Relaxed surfaces of PdCr4 (I4/m)

Miller indices refer to the conventional cell with roughly a = 6.6 Å, c = 3.0 Å. A slab's termination, or an adsorbate's site, needn't be the most stable one. Unless it was free, the lattice is the bulk crystal's, which may come from another functional.

A (100) slab (16 Cr and 4 Pd atoms), relaxed in r2SCAN+rVV10:
20
Lattice="3.0644 0 0 0 6.7079 0 0 0 26.8974" pbc="T T F"
Cr 1.532 0.983 7.182
Cr 0 5.545 7.657
Pd 1.532 3.433 8.33
Cr 0 1.373 9.208
Cr 1.532 6.011 9.646
Cr 0 4.06 10.459
Cr 1.532 2.085 11.102
Pd 0 6.699 11.749
Cr 1.532 4.643 12.484
Cr 0 2.649 13.063
Cr 1.532 0.705 13.835
Cr 0 5.419 14.413
Pd 1.532 3.363 15.148
Cr 0 1.269 15.795
Cr 1.532 6.002 16.439
Cr 0 4.051 17.251
Cr 1.532 1.981 17.689
Pd 0 6.629 18.567
Cr 1.532 4.517 19.24
Cr 0 2.371 19.714

A (110) slab (24 Cr and 6 Pd atoms), relaxed in r2SCAN+rVV10 with the first 10 atoms held:
30
Lattice="3.0644 0 0 0 9.4865 0 0 0 27.5555" pbc="T T F"
Pd 1.532 0 11.883
Pd 0 4.743 11.883
Cr 0 1.982 12.837
Cr 1.532 6.725 12.837
Cr 1.532 3.789 13.865
Cr 0 8.532 13.865
Cr 1.532 0.954 14.644
Cr 0 5.697 14.644
Cr 0 2.761 15.672
Cr 1.532 7.504 15.672
Pd 1.532 4.651 7.232
Pd 0 9.394 7.232
Cr 1.532 1.968 8.044
Cr 0 6.711 8.044
Cr 0 3.794 9.146
Cr 1.532 8.537 9.146
Cr 0 0.97 9.882
Cr 1.532 5.713 9.882
Cr 1.532 2.753 10.935
Cr 0 7.497 10.935
Pd 0 0.015 16.629
Pd 1.532 4.759 16.629
Cr 1.532 2.002 17.632
Cr 0 6.745 17.632
Cr 0 3.865 18.618
Cr 1.532 8.608 18.618
Cr 0 1.041 19.506
Cr 1.532 5.784 19.506
Cr 1.532 2.968 20.452
Cr 0 7.711 20.452

A (310) slab (40 Cr and 10 Pd atoms), relaxed in r2SCAN+rVV10:
50
Lattice="3.0644 0 0 0 21.2124 0 0 0 24.9521" pbc="T T F"
Cr 0 6.454 7.178
Pd 1.532 4.265 7.299
Cr 1.532 8.614 7.335
Cr 1.532 17.095 7.279
Cr 0 19.237 7.448
Pd 1.532 10.598 9.142
Pd 0 0.006 9.238
Cr 1.532 2.195 9.174
Cr 1.532 6.343 9.228
Cr 0 12.772 9.198
Cr 1.532 14.879 9.273
Cr 0 16.947 9.31
Cr 0 4.292 9.404
Cr 0 8.4 9.402
Cr 1.532 19.026 9.521
Cr 1.532 12.678 11.239
Cr 0 2.071 11.275
Cr 0 10.56 11.349
Cr 1.532 8.492 11.435
Cr 0 14.76 11.392
Cr 1.532 4.144 11.451
Pd 0 6.335 11.459
Pd 1.532 16.957 11.516
Cr 1.532 21.205 11.451
Cr 0 19.128 11.555
Cr 1.532 10.57 13.397
Pd 0 12.741 13.437
Pd 1.532 2.15 13.493
Cr 0 4.341 13.501
Cr 0 8.492 13.501
Cr 0 21.205 13.517
Cr 1.532 14.937 13.56
Cr 1.532 19.138 13.603
Cr 1.532 6.414 13.676
Cr 0 17.02 13.714
Cr 0 10.672 15.431
Cr 1.532 0.086 15.55
Cr 1.532 4.193 15.548
Cr 1.532 12.75 15.642
Cr 0 2.143 15.723
Pd 1.532 8.479 15.714
Cr 0 14.818 15.679
Cr 0 6.29 15.778
Cr 1.532 16.926 15.755
Pd 0 19.099 15.811
Cr 1.532 10.461 17.504
Cr 0 21.084 17.618
Pd 0 4.221 17.653
Cr 0 12.603 17.673
Cr 1.532 2.031 17.773

A (121) slab (40 Cr and 10 Pd atoms), relaxed in r2SCAN+rVV10:
50
Lattice="7.3747 0 0 -2.5466 8.7219 0 0 0 22.9671" pbc="T T F"
Cr 1.162 3.479 7.15
Cr 3.576 7.84 7.15
Cr 1.286 0.914 7.169
Cr 6.158 1.68 7.233
Pd 3.669 2.609 7.2
Cr 6.098 4.301 7.217
Cr 3.7 5.275 7.169
Cr 1.197 6.041 7.233
Pd -1.292 6.97 7.2
Cr 1.137 8.662 7.217
Pd -0.001 0.009 9.322
Cr 4.845 0.879 9.298
Cr 0.018 2.676 9.302
Pd 2.413 4.37 9.322
Cr -0.116 5.24 9.298
Cr 2.432 7.037 9.302
Cr 2.401 1.693 9.373
Cr 4.918 3.46 9.398
Cr 4.815 6.054 9.373
Cr -0.042 7.821 9.398
Cr 3.578 2.679 11.437
Cr -1.383 7.04 11.437
Cr 3.708 0.1 11.465
Cr 1.25 0.884 11.531
Pd 6.101 1.781 11.484
Cr 1.121 3.463 11.502
Cr -1.253 4.461 11.465
Cr 3.664 5.245 11.531
Pd 1.141 6.142 11.484
Cr 3.535 7.824 11.502
Cr 7.284 0.103 13.57
Cr 2.427 1.87 13.594
Pd 4.829 3.554 13.646
Cr 2.324 4.464 13.57
Cr 4.841 6.231 13.594
Pd -0.132 7.915 13.646
Cr 4.81 0.887 13.665
Cr -0.017 2.683 13.669
Cr -0.15 5.248 13.665
Cr 2.397 7.044 13.669
Cr 6.045 1.883 15.734
Cr 1.085 6.244 15.734
Cr 3.667 0.084 15.817
Pd 1.159 0.954 15.767
Cr 3.542 2.649 15.798
Cr 1.144 3.623 15.75
Cr -1.294 4.445 15.817
Pd 3.573 5.315 15.767
Cr -1.419 7.01 15.798
Cr 3.558 7.984 15.75

A (130) slab (40 Cr and 10 Pd atoms), relaxed in r2SCAN+rVV10:
50
Lattice="3.0644 0 0 0 21.2124 0 0 0 27.7702" pbc="T T F"
Cr 1.532 16.272 7.074
Cr 0 14.532 8.288
Cr 0 17.495 8.778
Cr 1.532 10.052 9.238
Cr 0 20.464 9.266
Pd 1.532 12.742 9.553
Pd 0 1.991 9.707
Cr 1.532 15.704 9.956
Cr 0 8.164 10.341
Cr 1.532 18.742 10.431
Cr 0 11.06 11.025
Cr 1.532 0.386 11.057
Cr 1.532 3.553 11.281
Cr 0 14.058 11.33
Pd 1.532 6.352 11.624
Pd 0 16.983 11.748
Cr 1.532 9.223 12.097
Cr 0 19.858 12.191
Cr 0 1.832 12.558
Cr 1.532 12.354 12.58
Cr 0 4.694 13.054
Cr 1.532 15.242 13.068
Cr 0 7.617 13.469
Cr 1.532 18.282 13.527
Pd 1.532 0.052 13.906
Pd 0 10.554 13.863
Cr 0 13.537 14.241
Cr 1.532 2.99 14.302
Cr 1.532 5.913 14.718
Cr 0 16.577 14.7
Cr 1.532 8.776 15.213
Cr 0 19.465 15.189
Cr 1.532 11.962 15.577
Cr 0 1.383 15.673
Pd 1.532 14.836 16.02
Pd 0 4.254 16.147
Cr 1.532 17.76 16.438
Cr 0 7.054 16.491
Cr 0 10.222 16.712
Cr 1.532 20.758 16.744
Cr 0 13.077 17.338
Cr 1.532 2.441 17.429
Cr 0 16.115 17.812
Pd 1.532 8.617 18.063
Pd 0 19.076 18.215
Cr 0 0.553 18.532
Cr 1.532 11.356 18.504
Cr 1.532 14.325 18.99
Cr 1.532 17.287 19.48
Cr 0 15.546 20.694

A (120) slab (32 Cr and 8 Pd atoms), relaxed in r2SCAN+rVV10:
40
Lattice="3.0644 0 0 0 14.9994 0 0 0 27.7153" pbc="T T F"
Cr 1.532 10.581 7.061
Cr 0 9.04 8.519
Cr 0 0.072 8.603
Cr 0 12.046 8.562
Pd 0 2.895 8.694
Cr 1.532 4.674 10.038
Pd 1.532 7.44 10.03
Cr 1.532 10.45 9.996
Cr 1.532 13.529 10.009
Cr 1.532 1.441 10.209
Cr 0 3.089 11.48
Cr 0 9.028 11.59
Pd 0 11.992 11.58
Cr 0 14.891 11.591
Cr 0 6.017 11.7
Pd 1.532 1.521 13.083
Cr 1.532 4.423 13.066
Cr 1.532 7.538 13.076
Cr 1.532 10.468 13.143
Cr 1.532 13.54 13.159
Cr 0 3.076 14.649
Pd 0 5.979 14.632
Cr 0 8.96 14.556
Cr 0 12.032 14.573
Cr 0 14.962 14.639
Cr 1.532 1.483 16.016
Cr 1.532 7.609 16.124
Pd 1.532 10.508 16.135
Cr 1.532 13.472 16.126
Cr 1.532 4.411 16.234
Cr 0 6.058 17.505
Pd 0 0.06 17.685
Cr 0 2.826 17.677
Cr 0 8.971 17.705
Cr 0 12.049 17.72
Pd 1.532 4.605 19.02
Cr 1.532 7.428 19.111
Cr 1.532 10.453 19.152
Cr 1.532 13.46 19.197
Cr 0 11.917 20.655

A (210) slab (64 Cr and 16 Pd atoms, net moment 0.8 μB), relaxed in r2SCAN+rVV10:
80
Lattice="3.0644 0 0 0 29.9988 0 0 0 26.2795" pbc="T T F"
Pd 1.532 25.298 7.334
Cr 0 12.515 7.413
Cr 0 27.466 7.495
Cr 1.532 14.623 7.798
Cr 1.532 29.579 7.799
Cr 0 1.688 7.872
Cr 0 16.732 7.908
Cr 1.532 3.738 8.315
Cr 1.532 18.778 8.403
Pd 0 5.915 8.574
Pd 0 20.938 8.726
Cr 1.532 8.101 8.842
Cr 1.532 23.13 8.995
Cr 0 10.169 9.156
Cr 1.532 12.217 9.443
Cr 0 25.171 9.443
Cr 1.532 27.209 9.518
Cr 0 14.279 9.867
Cr 0 29.252 9.879
Pd 1.532 1.44 10.061
Pd 1.532 16.472 10.094
Cr 0 3.61 10.377
Cr 0 18.643 10.48
Cr 1.532 5.691 10.719
Cr 0 7.784 10.864
Cr 1.532 20.713 10.881
Cr 0 22.762 11.039
Cr 1.532 9.818 11.239
Cr 1.532 24.778 11.481
Pd 0 11.993 11.615
Pd 0 26.965 11.707
Cr 1.532 14.168 11.935
Cr 1.532 29.148 11.946
Cr 0 1.195 12.27
Cr 0 16.206 12.29
Cr 1.532 3.27 12.394
Cr 1.532 18.267 12.497
Cr 0 5.328 12.741
Cr 0 20.307 12.929
Pd 1.532 7.512 13.047
Pd 1.532 22.487 13.232
Cr 0 9.692 13.35
Cr 0 24.671 13.538
Cr 1.532 11.732 13.782
Cr 1.532 26.729 13.885
Cr 0 13.792 13.99
Cr 0 28.804 14.009
Cr 1.532 0.851 14.333
Cr 1.532 15.831 14.345
Pd 0 3.034 14.572
Pd 0 18.006 14.665
Cr 1.532 5.221 14.799
Cr 1.532 20.181 15.04
Cr 0 7.237 15.24
Cr 1.532 9.286 15.399
Cr 0 22.215 15.415
Cr 1.532 24.307 15.56
Cr 0 11.356 15.799
Cr 0 26.389 15.903
Pd 1.532 13.526 16.186
Pd 1.532 28.558 16.219
Cr 0 0.747 16.401
Cr 0 15.72 16.412
Cr 1.532 2.79 16.761
Cr 0 4.828 16.836
Cr 1.532 17.782 16.836
Cr 0 19.83 17.124
Cr 1.532 6.869 17.285
Cr 1.532 21.898 17.438
Pd 0 9.061 17.553
Pd 0 24.083 17.705
Cr 1.532 11.221 17.876
Cr 1.532 26.261 17.965
Cr 0 13.267 18.372
Cr 0 28.311 18.407
Cr 1.532 0.42 18.481
Cr 1.532 15.376 18.482
Cr 0 2.533 18.784
Pd 1.532 4.701 18.945
Cr 0 17.484 18.867
